Relaxed structures from a DFT study of interstitial Cl in amorphous In-Ga-Zn oxide (In:Ga:Zn = 2:1:2)

They can include metastable forms and reference structures, such as a clean host or a free molecule. Learned potentials proposed many of the starting structures, and made any amorphous part.

A periodic cell (ClGa14In28O91Zn28, charge -1), relaxed in r2SCAN:
162
Lattice="12.7228 0 0 0 12.7228 0 0 0 12.7228" pbc="T T T"
Zn 5.867 5.64 0.081
O 4.883 9.083 0.222
Zn 9.024 0.853 0.294
O 3.266 4.01 0.321
Zn 0.993 6.74 0.307
Ga 4.741 11.113 0.297
Ga 1.98 12.669 0.259
O 5.321 0.439 0.413
In 8.111 3.684 0.354
O 12.579 2.588 0.484
O 7.732 9.076 0.543
Ga 1.663 2.954 0.555
In 8.512 6.979 0.594
Zn 1.482 9.703 0.626
O 2.954 11.151 0.649
In 4.708 2.465 0.73
O 8.039 11.95 0.77
O 2.681 1.456 1.001
O 6.149 3.968 0.991
Ga 11.431 12.261 1.048
O 12.456 8.085 1.098
O 9.286 5.109 1.207
O 10.59 10.554 1.248
O 0.514 12.179 1.301
Ga 8.71 10.416 1.398
O 2.576 6.841 1.539
O 6.485 6.746 1.584
O 7.909 1.937 1.667
O 10.457 0.797 1.962
Zn 3.168 5.045 2.017
In 6.627 0.121 2.057
Zn 11.654 2.394 2.149
In 5.93 8.785 2.053
O 5.459 10.966 2.057
O 1.566 3.909 2.282
O 9.613 7.607 2.368
Ga 11.466 7.808 2.602
O 1.784 9.59 2.613
Ga 2.594 7.934 3.024
Zn 3.604 10.727 2.971
Zn 1.16 12.717 3.018
In 9.845 5.368 3.15
O 8.659 10.269 3.242
Cl 4.908 1.844 3.267
O 10.486 3.375 3.395
O 11.742 6.179 3.365
O 4.213 8.765 3.426
In 8.91 1.872 3.535
O 4.339 4.991 3.483
O 0.265 1.677 3.61
In 6.204 5.911 3.584
Zn 10.529 10.811 3.745
O 6.801 8.089 3.843
O 7.537 0.28 3.89
Ga 1.269 3.211 3.907
O 11.604 9.101 3.902
O 12.216 11.783 3.884
O 2.752 12.177 3.879
Zn 8.695 8.328 3.961
Zn 0.613 10.157 4.047
O 8.073 5.296 4.204
O 1.844 7.259 4.544
Zn 0.224 6.132 4.86
In 7.764 11.309 5.022
O 0.255 4.219 5.106
In 11.997 0.654 5.222
Zn 3.084 0.862 5.213
O 10.129 1.414 5.178
O 2.504 2.726 5.204
O 5.82 10.619 5.164
Zn 11.148 3.388 5.344
Zn 3.787 4.549 5.271
Zn 6.04 2.072 5.4
O 7.811 2.725 5.41
In 5.439 8.486 5.414
O 5.407 6.354 5.569
O 9.428 7.719 5.6
O 9.727 10.723 5.593
Zn 8.295 4.58 6
In 11.154 8.819 5.997
O 0.602 9.914 5.998
O 4.858 0.774 6.266
O 5.081 3.497 6.4
O 12.502 7.248 6.422
In 1.832 8.266 6.379
In 4.355 11.347 6.443
O 10.125 4.448 6.551
O 3.766 9.185 6.621
Zn 8.852 1.655 6.656
O 2.543 12.289 6.707
O 12.299 2.213 6.841
O 2.591 5.188 6.793
O 8.017 12.557 6.824
In 1.268 3.51 6.971
Zn 8.222 7.399 7.004
O 11.75 12.35 6.978
O 6.664 8.61 7.235
In 5.574 5.29 7.413
In 0.872 11.452 7.492
O 7.621 5.632 7.649
In 9.896 11.465 7.586
O 10.709 9.559 7.878
In 4.404 2.006 8.003
Zn 12.576 6.674 8.247
O 9.862 1.925 8.286
O 5.388 11.149 8.275
Ga 6.891 12.246 8.271
Ga 11.696 1.148 8.401
O 2.402 2.489 8.424
O 12.689 4.74 8.352
Ga 2.795 6.056 8.413
O 4.478 6.727 8.418
O 1.687 7.576 8.39
In 10.655 3.921 8.463
In 4.885 8.751 8.598
O 6.336 1.181 8.93
Zn 7.668 9.25 8.902
O 0.627 0.423 8.961
O 4.907 3.934 9.044
O 8.968 7.73 9.012
O 8.2 11.084 8.991
O 0.437 10.351 9.139
O 10.738 12.414 9.358
Ga 10.48 8.745 9.474
O 8.205 3.707 9.599
O 3.353 9.65 9.705
O 3.819 0.581 9.756
Zn 6.47 3.173 9.825
In 8.275 5.832 9.802
Zn 3.989 11.404 9.807
Ga 2.051 1.265 9.917
O 11.828 2.614 9.925
O 11.974 7.668 9.905
O 2.288 5.304 9.969
O 10.334 5.34 9.952
Zn 8.979 1.987 10.129
O 6.376 8.504 10.077
In 1.428 8.898 10.153
In 0.604 4.124 10.307
Zn 9.305 11.76 10.614
In 12.454 11.775 10.553
O 10.198 10.007 10.809
In 3.803 4.231 10.914
O 8.075 0.485 11.019
In 5.931 0.575 11.05
Ga 11.282 6.332 11.133
O 1.956 2.771 11.165
O 5.466 11.224 11.304
O 1.523 12.716 11.259
O 5.35 2.624 11.366
O 4.563 6.087 11.572
Zn 6.424 9.359 11.703
Zn 11.42 2.046 11.775
O 7.652 5.692 11.789
O 0.012 5.504 11.854
O 0.247 10.16 11.871
O 11.108 0.028 12.007
O 9.517 2.522 12.023
O 1.962 8.156 12.006
O 10.176 7.441 12.063
Zn 3.759 7.606 12.297
In 11.239 9.206 12.464

A periodic cell (ClGa14In28O91Zn28, charge -1), relaxed in HSE06:
162
Lattice="12.7228 0 0 0 12.7228 0 0 0 12.7228" pbc="T T T"
Zn 5.905 5.643 0.059
O 4.877 9.085 0.234
Ga 1.972 12.672 0.246
Zn 9.044 0.854 0.333
O 3.269 3.997 0.331
Zn 0.974 6.761 0.298
Ga 4.741 11.122 0.312
O 5.345 0.445 0.429
In 8.142 3.673 0.376
O 12.588 2.6 0.494
Ga 1.67 2.951 0.57
In 8.518 6.995 0.59
O 7.726 9.081 0.558
Zn 1.481 9.716 0.616
O 2.952 11.16 0.618
In 4.704 2.455 0.706
O 8.037 11.956 0.79
O 6.172 3.93 0.902
O 2.685 1.45 0.985
Ga 11.439 12.238 1.015
O 12.44 8.094 1.102
O 9.275 5.125 1.203
O 10.581 10.545 1.212
O 0.515 12.175 1.292
Ga 8.71 10.42 1.405
O 2.566 6.847 1.542
O 6.483 6.744 1.594
O 7.932 1.947 1.703
O 10.475 0.769 1.937
Zn 3.169 5.049 2.024
In 6.636 0.125 2.067
In 5.921 8.781 2.052
O 5.459 10.969 2.06
Zn 11.638 2.372 2.151
O 1.581 3.897 2.296
O 9.602 7.608 2.368
Ga 11.449 7.815 2.601
O 1.78 9.595 2.613
Ga 2.593 7.945 3.022
Zn 3.603 10.731 2.98
Zn 1.141 12.718 3.015
In 9.836 5.369 3.136
O 8.666 10.285 3.247
Cl 4.929 1.865 3.254
O 10.465 3.379 3.388
O 11.715 6.192 3.375
O 4.211 8.77 3.422
O 4.356 5.009 3.487
O 0.25 1.677 3.624
In 8.879 1.901 3.575
In 6.208 5.938 3.602
O 6.79 8.107 3.842
Zn 10.526 10.817 3.772
O 7.532 0.283 3.896
Ga 1.264 3.2 3.912
O 11.586 9.098 3.913
O 12.219 11.784 3.902
O 2.751 12.198 3.852
Zn 8.688 8.339 3.96
Zn 0.6 10.146 4.055
O 8.073 5.293 4.192
O 1.838 7.282 4.542
Zn 0.225 6.137 4.85
In 7.761 11.328 5.031
O 0.261 4.22 5.102
In 11.984 0.656 5.223
Zn 3.091 0.845 5.215
O 10.13 1.426 5.175
O 2.501 2.716 5.198
O 5.834 10.624 5.197
Zn 11.152 3.398 5.332
Zn 3.791 4.513 5.263
Zn 6.029 2.075 5.412
O 7.809 2.722 5.424
In 5.447 8.494 5.424
O 5.442 6.37 5.581
O 9.405 7.735 5.612
O 9.704 10.733 5.604
Zn 8.303 4.584 5.996
In 11.144 8.793 5.999
O 0.607 9.903 6.005
O 4.847 0.776 6.288
O 5.082 3.499 6.412
O 12.502 7.249 6.417
In 1.836 8.271 6.377
In 4.369 11.341 6.471
O 10.128 4.434 6.556
O 3.774 9.175 6.617
Zn 8.869 1.658 6.671
O 2.543 12.24 6.68
O 12.299 2.216 6.84
O 2.59 5.176 6.786
O 8.027 12.569 6.836
In 1.271 3.506 6.963
Zn 8.204 7.394 7.022
O 11.754 12.35 6.966
O 6.648 8.604 7.247
In 5.57 5.284 7.411
In 0.867 11.449 7.482
In 9.906 11.453 7.585
O 7.612 5.613 7.659
O 10.712 9.55 7.867
In 4.388 1.996 8.021
Zn 12.588 6.676 8.239
O 9.875 1.951 8.308
O 5.411 11.152 8.276
Ga 6.907 12.251 8.278
Ga 11.701 1.147 8.399
O 2.389 2.483 8.402
In 10.706 3.919 8.447
O 12.71 4.739 8.352
Ga 2.794 6.039 8.402
O 4.475 6.71 8.411
O 1.7 7.572 8.377
In 4.877 8.725 8.596
O 0.626 0.417 8.947
Zn 7.651 9.256 8.907
O 6.329 1.162 8.958
O 4.882 3.928 9.04
O 8.952 7.727 9.017
O 8.215 11.086 8.982
O 0.464 10.356 9.136
O 10.752 12.405 9.337
Ga 10.469 8.739 9.462
O 3.787 0.57 9.708
O 8.155 3.709 9.681
O 3.362 9.649 9.68
Zn 6.426 3.151 9.835
In 8.285 5.815 9.798
Zn 4.022 11.401 9.8
Ga 2.043 1.268 9.904
O 11.849 2.621 9.928
O 10.334 5.328 9.925
O 11.957 7.66 9.882
O 2.292 5.296 9.958
O 6.35 8.537 10.078
In 1.453 8.903 10.135
Zn 8.988 2.014 10.155
In 0.615 4.128 10.308
In 12.467 11.771 10.537
Zn 9.327 11.766 10.603
O 10.192 9.99 10.798
In 3.789 4.228 10.92
O 8.094 0.49 11.03
In 5.969 0.566 11.076
Ga 11.274 6.329 11.108
O 1.96 2.779 11.153
O 1.498 0.018 11.256
O 5.282 2.575 11.346
O 5.46 11.244 11.322
O 4.542 6.067 11.602
Zn 6.41 9.36 11.716
Zn 11.442 2.04 11.78
O 0.007 5.513 11.829
O 7.668 5.763 11.776
O 0.238 10.162 11.86
O 11.125 0.019 11.982
O 1.956 8.162 11.988
O 9.536 2.521 12.052
O 10.195 7.434 12.069
Zn 3.747 7.597 12.32
In 11.241 9.202 12.444

A periodic cell (Ga14In28O91Zn28), relaxed in r2SCAN:
161
Lattice="12.7228 0 0 0 12.7228 0 0 0 12.7228" pbc="T T T"
Zn 5.875 5.622 0.042
O 4.907 9.117 0.171
Zn 8.941 0.851 0.258
Zn 0.972 6.763 0.303
Ga 4.721 11.121 0.268
O 5.249 0.637 0.409
In 8.074 3.682 0.378
Ga 1.927 12.625 0.396
O 12.536 2.563 0.529
O 3.307 3.823 0.506
In 8.524 6.981 0.585
O 7.745 9.108 0.555
Ga 1.622 2.867 0.675
Zn 1.407 9.675 0.695
O 2.948 11.121 0.733
O 7.976 11.998 0.86
O 6.1 3.947 0.997
O 12.452 8.124 1.121
Ga 11.408 12.28 1.109
O 9.236 5.108 1.259
O 10.555 10.573 1.297
O 2.51 1.356 1.361
In 4.665 2.452 1.376
Ga 8.677 10.462 1.443
O 0.473 12.066 1.421
O 6.488 6.758 1.525
O 2.453 6.843 1.612
O 7.906 1.955 1.716
Zn 3.062 5.083 2.001
In 5.929 8.795 2.008
O 5.44 10.997 2.024
In 6.526 0.187 2.112
O 10.458 0.813 2.055
Zn 11.679 2.423 2.216
O 1.49 3.922 2.336
O 9.641 7.611 2.375
Ga 11.488 7.833 2.64
O 1.759 9.565 2.696
Zn 3.576 10.734 2.904
Zn 1.188 0.055 3.094
Ga 2.597 7.942 3.058
O 5.107 1.549 3.226
In 9.846 5.389 3.184
O 8.676 10.277 3.29
O 4.311 5.006 3.427
O 11.757 6.207 3.421
O 4.23 8.763 3.396
In 9.022 1.827 3.499
O 10.52 3.414 3.458
In 6.224 5.868 3.466
O 0.244 1.702 3.672
Zn 10.575 10.816 3.749
O 6.807 8.047 3.798
O 7.535 0.307 3.961
Ga 1.315 3.198 3.974
Zn 8.696 8.321 3.951
O 11.668 9.117 3.952
O 12.235 11.816 3.973
O 2.783 12.113 4.005
Zn 0.651 10.239 4.127
O 8.048 5.299 4.222
Zn 3.59 1.124 4.499
O 2.067 7.097 4.651
Zn 6.262 1.622 4.946
Zn 0.201 6.13 4.922
Zn 3.451 5.587 5.063
O 5.87 10.634 5.12
In 7.833 11.295 5.056
O 10.118 1.434 5.234
O 2.551 2.611 5.192
O 0.341 4.234 5.191
In 12.001 0.682 5.301
Zn 11.201 3.414 5.388
In 5.497 8.539 5.364
O 7.716 2.715 5.477
O 5.271 6.379 5.468
O 9.457 7.705 5.577
O 9.803 10.722 5.622
O 4.903 0.754 6.025
Zn 8.302 4.519 6.005
In 11.138 8.844 6.016
O 0.763 10.013 6.064
In 4.321 11.356 6.3
O 12.57 7.322 6.432
In 1.854 8.301 6.455
O 10.145 4.485 6.555
O 3.804 9.151 6.581
Zn 8.81 1.659 6.696
O 2.689 5.204 6.826
O 12.33 2.24 6.906
O 8.055 12.509 6.86
In 1.403 3.449 6.986
Zn 8.284 7.357 6.996
O 11.814 12.358 7.054
In 5.553 5.35 7.247
O 6.683 8.538 7.195
O 2.828 12.313 7.297
O 7.588 5.623 7.575
In 0.972 11.528 7.597
In 9.942 11.461 7.63
O 5.168 3.419 7.75
In 4.159 1.464 7.903
O 10.702 9.53 7.909
O 5.37 11.053 8.192
O 9.869 1.932 8.31
Zn 12.609 6.669 8.258
Ga 6.895 12.108 8.279
In 10.714 3.912 8.45
O 0.032 4.745 8.366
Ga 11.696 1.157 8.466
O 2.411 2.453 8.544
Ga 2.854 6.039 8.485
O 4.561 6.665 8.488
O 1.734 7.538 8.455
In 4.909 8.752 8.565
O 6.203 0.979 8.872
Zn 7.686 9.166 8.894
O 8.973 7.657 9.015
O 8.218 11.002 9.006
O 0.606 0.431 9.085
Zn 6.394 3.03 9.155
O 0.434 10.366 9.182
O 10.714 12.415 9.41
O 8.111 3.677 9.487
Ga 10.458 8.72 9.507
In 8.249 5.745 9.79
O 3.394 9.574 9.769
Zn 4.028 11.35 9.773
O 3.768 0.521 9.925
O 2.434 5.098 9.949
O 11.963 7.646 9.893
O 11.842 2.622 9.965
O 10.314 5.274 9.979
Ga 2.017 1.244 10.07
O 6.361 8.532 10.094
Zn 8.905 2.043 10.15
In 1.418 8.92 10.193
In 0.641 4.095 10.322
Zn 9.243 11.773 10.622
In 12.408 11.766 10.621
O 10.165 9.999 10.83
O 5.412 2.855 10.882
O 8.011 0.515 11.018
In 5.822 0.753 11.063
Ga 11.279 6.306 11.114
In 3.791 4.095 11.155
O 1.931 2.744 11.322
O 5.491 11.315 11.327
O 1.433 0.025 11.417
O 4.451 6.026 11.663
Zn 6.48 9.475 11.678
Zn 11.379 2.056 11.806
O 0.047 5.521 11.82
O 7.654 5.673 11.796
O 0.214 10.143 11.907
O 9.478 2.538 12.032
O 1.974 8.163 12.029
O 11.052 0.038 12.076
O 10.192 7.42 12.067
Zn 3.818 7.714 12.115
In 11.186 9.217 12.502
